Relaxed surfaces of Cr3Si4 (I4/mmm)

Miller indices refer to the conventional cell with roughly a = 3.0 Å, c = 17.9 Å. A slab's termination, or an adsorbate's site, needn't be the most stable one. Unless it was free, the lattice is the bulk crystal's, which may come from another functional.

A (110) slab (12 Cr and 16 Si atoms), relaxed in RPBE:
28
Lattice="4.3352 0 0 -2.1676 9.0031 0 0 0 20.7828" pbc="T T F"
Si 0 2.629 7.017
Si 2.168 6.374 7.017
Si 2.168 1.254 7.087
Si 0 7.749 7.087
Cr 0 0 7.197
Cr 2.168 3.896 7.339
Cr 0 5.108 7.339
Cr 2.168 0 9.307
Si 0 1.24 9.259
Si 2.168 2.549 9.311
Cr 0 3.779 9.336
Cr 2.168 5.224 9.336
Si 0 6.454 9.311
Si 2.168 7.763 9.259
Cr 2.168 3.779 11.447
Cr 0 5.224 11.447
Cr 0 0 11.476
Si 2.168 1.24 11.524
Si 0 2.549 11.472
Si 2.168 6.454 11.472
Si 0 7.763 11.524
Cr 0 3.896 13.443
Cr 2.168 5.108 13.443
Cr 2.168 0 13.586
Si 0 1.254 13.695
Si 2.168 7.749 13.695
Si 2.168 2.629 13.766
Si 0 6.374 13.766

A (110) slab with H added as an adsorbate (24 Cr, 1 H and 32 Si atoms), relaxed in RPBE with the first 28 atoms held:
57
Lattice="8.6704 0 0 -2.1676 9.0031 0 0 0 20.7828" pbc="T T F"
Si 2.168 1.254 5.837
Si 6.503 1.254 5.837
Si 0 2.629 5.767
Si 4.335 2.629 5.767
Si 2.168 6.374 5.767
Si 6.503 6.374 5.767
Si 0 7.749 5.837
Si 4.335 7.749 5.837
Cr 0 0 5.947
Cr 4.335 0 5.947
Cr 2.168 3.896 6.089
Cr 6.503 3.896 6.089
Cr 0 5.108 6.089
Cr 4.335 5.108 6.089
Si 0 1.24 8.009
Si 4.335 1.24 8.009
Si 2.168 7.763 8.009
Si 6.503 7.763 8.009
Cr 2.168 0 8.057
Cr 6.503 0 8.057
Si 2.168 2.549 8.061
Si 6.503 2.549 8.061
Cr 0 3.779 8.086
Cr 4.335 3.779 8.086
Cr 2.168 5.224 8.086
Cr 6.503 5.224 8.086
Si 0 6.454 8.061
Si 4.335 6.454 8.061
Cr 0 0 10.217
Cr 4.335 0 10.241
Si -0.002 2.548 10.216
Si 4.338 2.555 10.241
Cr 2.171 3.784 10.191
Cr 6.5 3.779 10.202
Cr 0.002 5.224 10.202
Cr 4.331 5.22 10.192
Si 2.165 6.448 10.241
Si 6.504 6.455 10.216
Si 2.17 1.231 10.253
Si 6.503 1.244 10.276
Si -0.001 7.759 10.276
Si 4.332 7.772 10.252
Cr 0.008 3.886 12.193
Cr 4.309 3.91 12.247
Cr 2.195 5.094 12.247
Cr 6.494 5.116 12.193
Cr 2.162 0 12.327
Cr 6.509 -0.001 12.327
Si -0.022 1.242 12.448
Si 2.116 2.565 12.439
Si 4.387 6.439 12.439
Si 6.525 7.761 12.448
Si 4.336 1.251 12.478
Si 6.502 2.637 12.522
Si 0.001 6.366 12.522
Si 2.166 7.753 12.478
H 3.252 4.502 13.527

A (110) slab with H added as an adsorbate (24 Cr, 1 H and 32 Si atoms), relaxed in RPBE with the first 28 atoms held:
57
Lattice="8.6704 0 0 -2.1676 9.0031 0 0 0 20.7828" pbc="T T F"
Si 2.168 1.254 5.837
Si 6.503 1.254 5.837
Si 0 2.629 5.767
Si 4.335 2.629 5.767
Si 2.168 6.374 5.767
Si 6.503 6.374 5.767
Si 0 7.749 5.837
Si 4.335 7.749 5.837
Cr 0 0 5.947
Cr 4.335 0 5.947
Cr 2.168 3.896 6.089
Cr 6.503 3.896 6.089
Cr 0 5.108 6.089
Cr 4.335 5.108 6.089
Si 0 1.24 8.009
Si 4.335 1.24 8.009
Si 2.168 7.763 8.009
Si 6.503 7.763 8.009
Cr 2.168 0 8.057
Cr 6.503 0 8.057
Si 2.168 2.549 8.061
Si 6.503 2.549 8.061
Cr 0 3.779 8.086
Cr 4.335 3.779 8.086
Cr 2.168 5.224 8.086
Cr 6.503 5.224 8.086
Si 0 6.454 8.061
Si 4.335 6.454 8.061
Cr 0.003 0 10.232
Cr 4.332 0 10.232
Si 0 2.549 10.223
Si 4.335 2.549 10.224
Cr 2.168 3.784 10.197
Cr 6.503 3.781 10.198
Cr 0 5.219 10.197
Cr 4.335 5.222 10.198
Si 2.167 6.455 10.224
Si 6.503 6.454 10.223
Si 2.167 1.248 10.278
Si 6.502 1.24 10.273
Si -0.001 7.756 10.278
Si 4.335 7.763 10.273
Cr 0 3.902 12.192
Cr 4.335 3.895 12.196
Cr 2.168 5.103 12.193
Cr 6.504 5.109 12.196
Cr 6.502 0.001 12.332
Cr 2.167 0 12.375
Si -0.002 1.256 12.447
Si 4.337 1.256 12.449
Si 2.169 7.749 12.449
Si 6.5 7.748 12.447
Si 2.167 2.616 12.523
Si 6.504 2.625 12.516
Si 0.002 6.388 12.522
Si 4.335 6.378 12.517
H -0.006 8.998 14.002

A (110) slab with OH added as an adsorbate (24 Cr, 1 H, 1 O and 32 Si atoms), relaxed in RPBE with the first 28 atoms held:
58
Lattice="8.6704 0 0 -2.1676 9.0031 0 0 0 20.7828" pbc="T T F"
Si 2.168 1.254 5.837
Si 6.503 1.254 5.837
Si 0 2.629 5.767
Si 4.335 2.629 5.767
Si 2.168 6.374 5.767
Si 6.503 6.374 5.767
Si 0 7.749 5.837
Si 4.335 7.749 5.837
Cr 0 0 5.947
Cr 4.335 0 5.947
Cr 2.168 3.896 6.089
Cr 6.503 3.896 6.089
Cr 0 5.108 6.089
Cr 4.335 5.108 6.089
Si 0 1.24 8.009
Si 4.335 1.24 8.009
Si 2.168 7.763 8.009
Si 6.503 7.763 8.009
Cr 2.168 0 8.057
Cr 6.503 0 8.057
Si 2.168 2.549 8.061
Si 6.503 2.549 8.061
Cr 0 3.779 8.086
Cr 4.335 3.779 8.086
Cr 2.168 5.224 8.086
Cr 6.503 5.224 8.086
Si 0 6.454 8.061
Si 4.335 6.454 8.061
Cr 4.331 0 10.244
Si 0.003 2.543 10.211
Si 4.334 2.56 10.193
Cr 2.168 3.779 10.196
Cr 6.505 3.781 10.184
Cr 0.004 5.215 10.183
Cr 4.329 5.227 10.198
Si 2.158 6.46 10.228
Si 6.502 6.458 10.212
Cr -2.166 8.999 10.222
Si 2.169 1.24 10.302
Si 6.505 1.238 10.272
Si 0.006 7.774 10.287
Si 4.327 7.763 10.279
Cr 0.004 3.868 12.183
Cr 4.348 3.894 12.177
Cr 2.165 5.119 12.2
Cr 6.492 5.1 12.173
Cr 6.5 0.004 12.336
Si 0.02 1.253 12.436
Si 4.384 1.341 12.369
Si -0.03 6.326 12.428
Si 6.492 7.735 12.431
Cr -0.016 8.989 12.397
Si 2.177 2.639 12.545
Si 6.536 2.639 12.514
Si 4.342 6.366 12.534
Si 2.23 7.694 12.612
O 1.275 8.155 14.078
H 1.723 8.842 14.609

A (110) slab with OH added as an adsorbate (24 Cr, 1 H, 1 O and 32 Si atoms), relaxed in RPBE with the first 28 atoms held:
58
Lattice="8.6704 0 0 -2.1676 9.0031 0 0 0 20.7828" pbc="T T F"
Si 2.168 1.254 5.837
Si 6.503 1.254 5.837
Si 0 2.629 5.767
Si 4.335 2.629 5.767
Si 2.168 6.374 5.767
Si 6.503 6.374 5.767
Si 0 7.749 5.837
Si 4.335 7.749 5.837
Cr 0 0 5.947
Cr 4.335 0 5.947
Cr 2.168 3.896 6.089
Cr 6.503 3.896 6.089
Cr 0 5.108 6.089
Cr 4.335 5.108 6.089
Si 0 1.24 8.009
Si 4.335 1.24 8.009
Si 2.168 7.763 8.009
Si 6.503 7.763 8.009
Cr 2.168 0 8.057
Cr 6.503 0 8.057
Si 2.168 2.549 8.061
Si 6.503 2.549 8.061
Cr 0 3.779 8.086
Cr 4.335 3.779 8.086
Cr 2.168 5.224 8.086
Cr 6.503 5.224 8.086
Si 0 6.454 8.061
Si 4.335 6.454 8.061
Si 0.013 2.556 10.219
Si 4.321 2.556 10.219
Cr 2.168 3.798 10.188
Cr 6.501 3.778 10.196
Cr -0.003 5.219 10.194
Cr 4.339 5.221 10.195
Si 2.167 6.455 10.219
Si 6.503 6.454 10.22
Cr 2.168 8.998 10.227
Cr 6.502 9.001 10.226
Si 2.167 1.244 10.308
Si 6.503 1.243 10.269
Si -0.001 7.759 10.275
Si 4.336 7.764 10.276
Cr 0.018 3.891 12.19
Cr 4.316 3.886 12.193
Cr 2.17 5.055 12.164
Cr 6.5 5.105 12.189
Cr 6.503 0.008 12.337
Si 0.055 1.288 12.407
Si 4.282 1.288 12.408
Si 2.181 7.746 12.436
Si 6.489 7.743 12.434
Cr 0.001 8.965 12.356
Si 6.503 2.616 12.498
Si 0.005 6.365 12.511
Si 4.33 6.361 12.514
Si 2.168 2.663 13.057
O 2.144 2.379 14.742
H 2.188 3.194 15.267

A (110) slab (24 Cr and 32 Si atoms), relaxed in RPBE with the first 28 atoms held:
56
Lattice="8.6704 0 0 -2.1676 9.0031 0 0 0 20.7828" pbc="T T F"
Si 2.168 1.254 5.837
Si 6.503 1.254 5.837
Si 0 2.629 5.767
Si 4.335 2.629 5.767
Si 2.168 6.374 5.767
Si 6.503 6.374 5.767
Si 0 7.749 5.837
Si 4.335 7.749 5.837
Cr 0 0 5.947
Cr 4.335 0 5.947
Cr 2.168 3.896 6.089
Cr 6.503 3.896 6.089
Cr 0 5.108 6.089
Cr 4.335 5.108 6.089
Si 0 1.24 8.009
Si 4.335 1.24 8.009
Si 2.168 7.763 8.009
Si 6.503 7.763 8.009
Cr 2.168 0 8.057
Cr 6.503 0 8.057
Si 2.168 2.549 8.061
Si 6.503 2.549 8.061
Cr 0 3.779 8.086
Cr 4.335 3.779 8.086
Cr 2.168 5.224 8.086
Cr 6.503 5.224 8.086
Si 0 6.454 8.061
Si 4.335 6.454 8.061
Cr 0 0 10.226
Cr 4.335 0 10.226
Si 0.001 2.548 10.222
Si 4.335 2.548 10.222
Cr 2.167 3.779 10.198
Cr 6.503 3.779 10.198
Cr 0 5.224 10.199
Cr 4.335 5.224 10.198
Si 2.168 6.455 10.222
Si 6.503 6.455 10.222
Si 2.168 1.239 10.274
Si 6.503 1.239 10.274
Si 0 7.763 10.274
Si 4.335 7.763 10.274
Cr 0 3.893 12.193
Cr 4.334 3.894 12.193
Cr 2.167 5.109 12.194
Cr 6.503 5.109 12.193
Cr 2.167 0.001 12.336
Cr 6.502 0 12.336
Si -0.001 1.254 12.445
Si 4.335 1.254 12.445
Si 2.167 7.748 12.446
Si 6.502 7.747 12.446
Si 2.167 2.631 12.515
Si 6.502 2.631 12.515
Si 0 6.374 12.515
Si 4.335 6.374 12.515
